Relaxed structures from a DFT study of Ti on Zr's site at the I2 stacking fault on (0001) in Zr (P63/mmc)

They can include metastable forms and reference structures, such as a clean host or a free molecule. Learned potentials proposed many of the starting structures, and made any amorphous part.

A guest at one site (TiZr119), relaxed in r2SCAN:
120
Lattice="9.7341 -5.62 0 0 11.24 0 -1.6224 -0.9367 25.819" pbc="T T T"
Zr 6.494 -3.751 2.561
Zr 1.625 -0.94 2.567
Zr 4.865 -0.931 2.563
Zr 8.105 -0.942 2.563
Zr -0.001 1.878 2.567
Zr 3.237 1.869 2.561
Zr 6.494 1.87 2.562
Zr 1.626 4.678 2.563
Zr 4.866 4.689 2.562
Zr 8.106 4.68 2.567
Zr -0.001 7.5 2.561
Zr 3.237 7.489 2.563
Zr 4.865 -2.811 5.125
Zr 8.114 -2.813 5.143
Zr -0.002 -0.001 5.138
Zr 3.239 -0.004 5.143
Zr 6.487 -0.001 5.144
Zr 1.616 2.807 5.143
Zr 4.865 2.809 5.125
Zr 8.109 2.813 5.143
Zr -0.002 5.619 5.125
Zr 3.243 5.618 5.144
Zr 6.49 5.616 5.143
Zr 1.621 8.433 5.143
Zr 6.465 -3.74 7.715
Zr 4.849 -0.947 7.724
Zr 8.117 -0.947 7.724
Zr 3.257 1.88 7.715
Zr 6.483 1.883 7.724
Zr 1.605 4.673 7.724
Zr 4.873 4.673 7.724
Zr -0.006 7.469 7.715
Zr 3.238 7.503 7.724
Zr 1.573 -0.915 7.761
Zr -0.006 1.82 7.761
Zr 8.148 4.704 7.76
Zr 8.131 -2.858 10.301
Zr 4.86 -2.813 10.311
Ti -0.006 -0.004 10.317
Zr 3.186 -0.003 10.301
Zr 6.483 -0.003 10.298
Zr 1.59 2.76 10.301
Zr 4.861 2.806 10.311
Zr 8.132 2.852 10.302
Zr -0.006 5.616 10.311
Zr 3.239 5.616 10.298
Zr 6.536 5.617 10.302
Zr 1.59 8.471 10.301
Zr 8.144 -4.695 12.853
Zr 3.261 -1.876 12.9
Zr 6.506 -1.871 12.884
Zr 1.603 0.926 12.854
Zr 4.867 0.933 12.883
Zr 8.115 0.95 12.883
Zr 3.241 3.749 12.883
Zr 6.486 3.745 12.899
Zr 0.006 3.762 12.9
Zr 1.633 6.57 12.884
Zr 4.88 6.553 12.883
Zr 0.006 9.4 12.853
Zr 6.504 -3.747 15.461
Zr 1.627 -0.932 15.473
Zr 4.876 -0.936 15.477
Zr 8.119 -0.929 15.478
Zr 0.006 1.875 15.473
Zr 3.243 1.872 15.462
Zr 6.492 1.876 15.477
Zr 1.628 4.691 15.477
Zr 4.87 4.684 15.477
Zr 8.119 4.687 15.473
Zr 0.007 7.506 15.461
Zr 3.255 7.496 15.478
Zr 8.114 -4.681 18.058
Zr 3.247 -1.871 18.069
Zr 6.492 -1.874 18.062
Zr 1.624 0.938 18.059
Zr 4.868 0.938 18.062
Zr 8.115 0.94 18.061
Zr 0.003 3.747 18.069
Zr 3.247 3.747 18.062
Zr 6.491 3.748 18.069
Zr 1.622 6.559 18.062
Zr 4.872 6.558 18.061
Zr 0.003 9.367 18.058
Zr 6.492 -3.746 20.636
Zr 1.623 -0.936 20.639
Zr 4.869 -0.936 20.64
Zr 8.113 -0.935 20.638
Zr 0.001 1.874 20.639
Zr 3.246 1.874 20.635
Zr 6.491 1.874 20.64
Zr 1.624 4.685 20.64
Zr 4.868 4.684 20.64
Zr 8.114 4.684 20.637
Zr 0.001 7.495 20.636
Zr 3.246 7.494 20.638
Zr 8.111 -4.686 23.22
Zr 3.244 -1.875 23.222
Zr 6.491 -1.873 23.22
Zr 1.624 0.937 23.219
Zr 4.865 0.938 23.22
Zr 8.112 0.935 23.22
Zr -0.002 3.747 23.222
Zr 3.245 3.745 23.22
Zr 6.491 3.748 23.222
Zr 1.623 6.558 23.22
Zr 4.865 6.558 23.22
Zr -0.003 9.368 23.22
Zr 3.246 -3.747 25.802
Zr 6.491 -3.747 25.798
Zr -1.622 -0.936 25.806
Zr 1.622 -0.936 25.799
Zr 4.868 -0.937 25.799
Zr 0 1.873 25.799
Zr 3.244 1.873 25.801
Zr 6.49 1.874 25.799
Zr -1.622 4.684 25.802
Zr 1.623 4.684 25.799
Zr 4.868 4.683 25.799
Zr 0 7.495 25.798

A guest at one site (TiZr119), relaxed in r2SCAN:
120
Lattice="9.7341 -5.62 0 0 11.24 0 -1.6224 -0.9367 25.819" pbc="T T T"
Zr 6.488 -3.748 2.573
Zr 1.627 -0.935 2.571
Zr 4.859 -0.934 2.571
Zr 8.11 -0.938 2.556
Zr 0.004 1.876 2.571
Zr 3.242 1.872 2.567
Zr 6.482 1.876 2.571
Zr 1.62 4.675 2.571
Zr 4.865 4.675 2.571
Zr 8.11 4.682 2.556
Zr -0.002 7.492 2.573
Zr 3.243 7.492 2.556
Zr 4.857 -2.802 5.138
Zr 8.121 -2.81 5.138
Zr -0.019 -0.011 5.129
Zr 6.502 -0.011 5.13
Zr 8.097 2.81 5.138
Zr 0.002 5.607 5.138
Zr 3.242 5.636 5.13
Zr 6.482 5.607 5.138
Zr 1.627 8.438 5.138
Zr 3.241 0.041 5.172
Zr 1.656 2.787 5.172
Zr 4.827 2.787 5.171
Zr 6.482 -3.751 7.714
Zr 1.62 -0.901 7.714
Zr 4.855 -0.901 7.714
Zr 8.109 -0.943 7.722
Zr 0.03 1.853 7.714
Ti 3.238 1.87 7.722
Zr 6.445 1.853 7.714
Zr 1.647 4.655 7.714
Zr 4.828 4.655 7.714
Zr 8.101 4.677 7.722
Zr -0.007 7.489 7.714
Zr 3.238 7.494 7.722
Zr 4.865 -2.799 10.296
Zr 8.116 -2.825 10.296
Zr -0.019 -0.011 10.307
Zr 3.237 0.029 10.256
Zr 6.495 -0.011 10.308
Zr 1.643 2.789 10.256
Zr 4.831 2.789 10.255
Zr 8.093 2.795 10.296
Zr 0.009 5.613 10.296
Zr 3.238 5.63 10.308
Zr 6.467 5.612 10.296
Zr 1.612 8.441 10.296
Zr 8.113 -4.683 12.892
Zr 3.252 -1.858 12.873
Zr 6.503 -1.873 12.893
Zr 1.631 0.942 12.877
Zr 4.872 0.941 12.877
Zr 8.124 0.937 12.893
Zr 0.016 3.745 12.873
Zr 3.251 3.748 12.877
Zr 6.487 3.745 12.873
Zr 1.63 6.568 12.893
Zr 4.874 6.567 12.893
Zr 0.001 9.367 12.892
Zr 6.497 -3.743 15.484
Zr 1.629 -0.931 15.471
Zr 4.874 -0.93 15.472
Zr 8.125 -0.936 15.476
Zr 0.008 1.876 15.471
Zr 3.251 1.877 15.471
Zr 6.494 1.876 15.472
Zr 1.631 4.686 15.472
Zr 4.872 4.686 15.472
Zr 8.113 4.684 15.475
Zr 0.007 7.498 15.484
Zr 3.252 7.504 15.476
Zr 8.116 -4.682 18.067
Zr 3.247 -1.871 18.064
Zr 6.492 -1.871 18.067
Zr 1.625 0.938 18.065
Zr 4.869 0.939 18.065
Zr 8.113 0.938 18.067
Zr 0.003 3.748 18.064
Zr 3.248 3.748 18.065
Zr 6.492 3.748 18.063
Zr 1.626 6.557 18.067
Zr 4.869 6.557 18.067
Zr 0.003 9.37 18.067
Zr 6.492 -3.745 20.643
Zr 1.625 -0.934 20.642
Zr 4.87 -0.936 20.641
Zr 8.113 -0.937 20.642
Zr 0.004 1.874 20.642
Zr 3.246 1.874 20.642
Zr 6.491 1.875 20.641
Zr 1.625 4.686 20.641
Zr 4.87 4.684 20.641
Zr 8.112 4.684 20.641
Zr 0.003 7.494 20.643
Zr 3.246 7.495 20.642
Zr 8.112 -4.683 23.223
Zr 3.244 -1.873 23.223
Zr 6.489 -1.874 23.226
Zr 1.622 0.937 23.228
Zr 4.867 0.937 23.223
Zr 8.111 0.937 23.224
Zr 0 3.746 23.223
Zr 3.245 3.746 23.223
Zr 6.489 3.747 23.225
Zr 1.622 6.556 23.226
Zr 4.867 6.556 23.224
Zr 0 9.367 23.223
Zr 6.49 -3.751 25.804
Zr 3.249 -3.743 25.804
Zr -1.617 -0.934 25.802
Zr 1.623 -0.94 25.806
Zr 4.863 -0.934 25.803
Zr -0.003 1.875 25.806
Zr 3.249 1.876 25.806
Zr 6.49 1.869 25.804
Zr -1.617 4.686 25.804
Zr 1.623 4.678 25.803
Zr 4.863 4.686 25.804
Zr -0.004 7.497 25.804

A guest at one site (TiZr119), relaxed in r2SCAN:
120
Lattice="9.7341 -5.62 0 0 11.24 0 -1.6224 -0.9367 25.819" pbc="T T T"
Zr 3.245 0.04 0.017
Zr 1.657 2.79 0.017
Zr 4.833 2.79 0.017
Zr 6.487 -3.748 2.558
Zr 1.628 -0.898 2.557
Zr 4.857 -0.898 2.557
Zr 8.114 -0.94 2.557
Zr 0.036 1.859 2.557
Ti 3.243 1.872 2.556
Zr 6.449 1.859 2.557
Zr 1.651 4.655 2.557
Zr 4.835 4.655 2.557
Zr 8.106 4.68 2.557
Zr -0.002 7.492 2.558
Zr 3.243 7.497 2.557
Zr 4.86 -2.798 5.121
Zr 8.123 -2.815 5.12
Zr -0.016 -0.009 5.13
Zr 3.241 0.039 5.089
Zr 6.499 -0.009 5.129
Zr 1.655 2.787 5.089
Zr 4.828 2.787 5.089
Zr 8.094 2.805 5.12
Zr 0.007 5.608 5.121
Zr 3.242 5.633 5.129
Zr 6.476 5.607 5.12
Zr 1.623 8.442 5.12
Zr 6.482 -3.751 7.701
Zr 1.622 -0.938 7.707
Zr 4.853 -0.937 7.707
Zr 8.104 -0.94 7.714
Zr -0.001 1.873 7.707
Zr 3.237 1.869 7.707
Zr 6.476 1.874 7.707
Zr 1.615 4.671 7.707
Zr 4.861 4.672 7.707
Zr 8.105 4.68 7.714
Zr -0.007 7.489 7.701
Zr 3.237 7.488 7.714
Zr 4.862 -2.814 10.297
Zr 8.105 -2.815 10.297
Zr -0.005 -0.003 10.3
Zr 3.238 -0.005 10.297
Zr 6.481 -0.003 10.3
Zr 1.615 2.807 10.297
Zr 4.861 2.807 10.296
Zr 8.106 2.805 10.298
Zr -0.006 5.617 10.297
Zr 3.238 5.614 10.3
Zr 6.482 5.617 10.298
Zr 1.614 8.427 10.297
Zr 8.118 -4.68 12.891
Zr 3.251 -1.869 12.89
Zr 6.496 -1.87 12.89
Zr 1.628 0.94 12.891
Zr 4.874 0.941 12.891
Zr 8.119 0.94 12.891
Zr 0.007 3.75 12.89
Zr 3.251 3.751 12.891
Zr 6.496 3.75 12.89
Zr 1.629 6.561 12.89
Zr 4.874 6.561 12.891
Zr 0.006 9.37 12.891
Zr 6.497 -3.742 15.482
Zr 1.629 -0.931 15.481
Zr 4.875 -0.933 15.481
Zr 8.118 -0.933 15.481
Zr 0.008 1.877 15.481
Zr 3.251 1.877 15.481
Zr 6.497 1.879 15.481
Zr 1.629 4.689 15.481
Zr 4.875 4.687 15.481
Zr 8.118 4.687 15.481
Zr 0.008 7.497 15.482
Zr 3.251 7.497 15.481
Zr 8.115 -4.682 18.071
Zr 3.248 -1.872 18.071
Zr 6.492 -1.871 18.073
Zr 1.626 0.939 18.075
Zr 4.87 0.939 18.071
Zr 8.115 0.938 18.072
Zr 0.003 3.748 18.071
Zr 3.248 3.748 18.071
Zr 6.493 3.749 18.074
Zr 1.625 6.558 18.073
Zr 4.87 6.558 18.072
Zr 0.003 9.369 18.071
Zr 6.492 -3.749 20.648
Zr 1.624 -0.939 20.649
Zr 4.866 -0.933 20.646
Zr 8.117 -0.934 20.648
Zr -0.001 1.876 20.649
Zr 3.25 1.876 20.65
Zr 6.492 1.871 20.649
Zr 1.625 4.68 20.646
Zr 4.866 4.687 20.649
Zr 8.118 4.687 20.647
Zr -0.001 7.497 20.648
Zr 3.25 7.497 20.648
Zr 8.117 -4.68 23.232
Zr 3.239 -1.87 23.232
Zr 6.489 -1.873 23.222
Zr 1.622 0.936 23.23
Zr 4.861 0.94 23.232
Zr 8.112 0.937 23.236
Zr 0 3.74 23.232
Zr 3.245 3.74 23.232
Zr 6.489 3.747 23.222
Zr 1.622 6.556 23.222
Zr 4.867 6.557 23.236
Zr 0.005 9.369 23.232
Zr 3.241 -3.734 25.806
Zr 6.502 -3.749 25.807
Zr 4.88 -0.943 25.797
Zr 6.477 1.871 25.807
Zr -1.614 4.674 25.806
Zr 1.623 4.698 25.797
Zr 4.859 4.674 25.807
Zr 8.1 4.676 25.797
Zr 0.005 7.505 25.807

A guest at one site (TiZr119), relaxed in r2SCAN:
120
Lattice="9.7341 -5.62 0 0 11.24 0 -1.6224 -0.9367 25.819" pbc="T T T"
Zr 1.586 -0.918 2.517
Zr 4.852 -0.936 2.547
Zr 8.115 -0.95 2.548
Zr -0.002 1.833 2.517
Zr 6.496 1.883 2.547
Zr 1.616 4.67 2.547
Zr 4.878 4.684 2.547
Zr 8.145 4.702 2.518
Zr 3.235 7.502 2.548
Zr 6.475 -3.741 2.557
Zr 3.256 1.88 2.557
Zr -0.002 7.478 2.557
Zr 4.865 -2.812 5.129
Zr 8.115 -2.815 5.117
Zr -0.002 -0.001 5.12
Zr 3.236 -0.005 5.117
Zr 6.487 -0.002 5.113
Zr 1.614 2.805 5.117
Zr 4.864 2.808 5.13
Zr 8.109 2.815 5.117
Zr -0.003 5.619 5.129
Zr 3.242 5.618 5.113
Zr 6.493 5.615 5.117
Zr 1.62 8.436 5.117
Zr 6.488 -3.753 7.712
Zr 1.621 -0.943 7.709
Zr 4.86 -0.935 7.71
Zr 8.1 -0.944 7.71
Zr -0.007 1.875 7.709
Zr 3.233 1.866 7.712
Zr 6.488 1.867 7.71
Zr 1.62 4.676 7.71
Zr 4.861 4.686 7.71
Zr 8.1 4.676 7.709
Zr -0.006 7.496 7.712
Zr 3.233 7.487 7.71
Zr 4.86 -2.814 10.299
Zr 8.105 -2.814 10.303
Zr -0.007 -0.004 10.296
Zr 3.238 -0.004 10.302
Zr 6.483 -0.004 10.302
Zr 1.616 2.806 10.302
Zr 4.861 2.806 10.298
Zr 8.105 2.806 10.303
Zr -0.007 5.616 10.299
Zr 3.238 5.616 10.302
Zr 6.483 5.616 10.303
Zr 1.616 8.426 10.303
Zr 8.119 -4.682 12.894
Zr 3.252 -1.87 12.895
Zr 6.496 -1.87 12.894
Zr 1.628 0.94 12.893
Zr 4.873 0.941 12.894
Zr 8.119 0.939 12.893
Zr 3.252 3.749 12.894
Zr 0.006 3.752 12.895
Zr 6.495 3.75 12.895
Zr 1.629 6.561 12.894
Zr 4.873 6.562 12.893
Zr 0.005 9.372 12.894
Zr 6.496 -3.743 15.484
Zr 1.629 -0.933 15.484
Zr 4.874 -0.932 15.485
Zr 8.118 -0.933 15.486
Zr 0.007 1.877 15.484
Zr 3.251 1.877 15.485
Zr 6.496 1.877 15.484
Zr 1.63 4.687 15.485
Zr 4.873 4.687 15.484
Zr 8.118 4.687 15.488
Zr 0.007 7.497 15.484
Zr 3.251 7.497 15.486
Zr 8.115 -4.678 18.077
Zr 3.247 -1.868 18.076
Zr 6.488 -1.874 18.076
Zr 1.621 0.936 18.074
Zr 4.873 0.936 18.076
Zr 8.114 0.943 18.074
Zr 0.006 3.746 18.076
Zr 6.488 3.746 18.077
Zr 3.247 3.752 18.076
Zr 1.621 6.556 18.076
Zr 4.874 6.556 18.074
Zr 0.006 9.366 18.077
Zr 8.114 -0.935 20.642
Zr 3.247 1.874 20.642
Zr 3.247 7.494 20.642
Zr 6.497 -3.749 20.654
Zr 1.619 -0.939 20.654
Zr 4.869 -0.936 20.657
Zr -0.004 1.871 20.654
Zr 6.491 1.881 20.654
Zr 1.624 4.684 20.657
Zr 4.874 4.681 20.654
Zr 8.114 4.685 20.65
Zr 0.002 7.501 20.654
Zr 3.232 -1.872 23.23
Zr 6.494 -1.885 23.23
Zr 1.635 0.944 23.221
Zr 4.875 0.947 23.23
Zr 8.111 0.922 23.221
Zr -0.005 3.735 23.23
Zr 3.257 3.749 23.23
Zr 1.614 6.566 23.23
Zr 4.854 6.564 23.221
Zr 8.112 -4.723 23.259
Zr 6.524 3.767 23.259
Zr -0.035 9.387 23.259
Zr 6.498 -3.785 25.797
Zr 1.585 -0.924 25.797
Zr 4.868 -0.937 25.797
Zr 8.112 -0.941 25.797
Zr -0.007 1.834 25.797
Zr 3.249 1.876 25.797
Zr 6.52 1.9 25.797
Zr 1.623 4.684 25.797
Zr 4.906 4.696 25.797
Ti 8.112 4.683 25.797
Zr -0.029 7.52 25.797
Zr 3.241 7.496 25.797
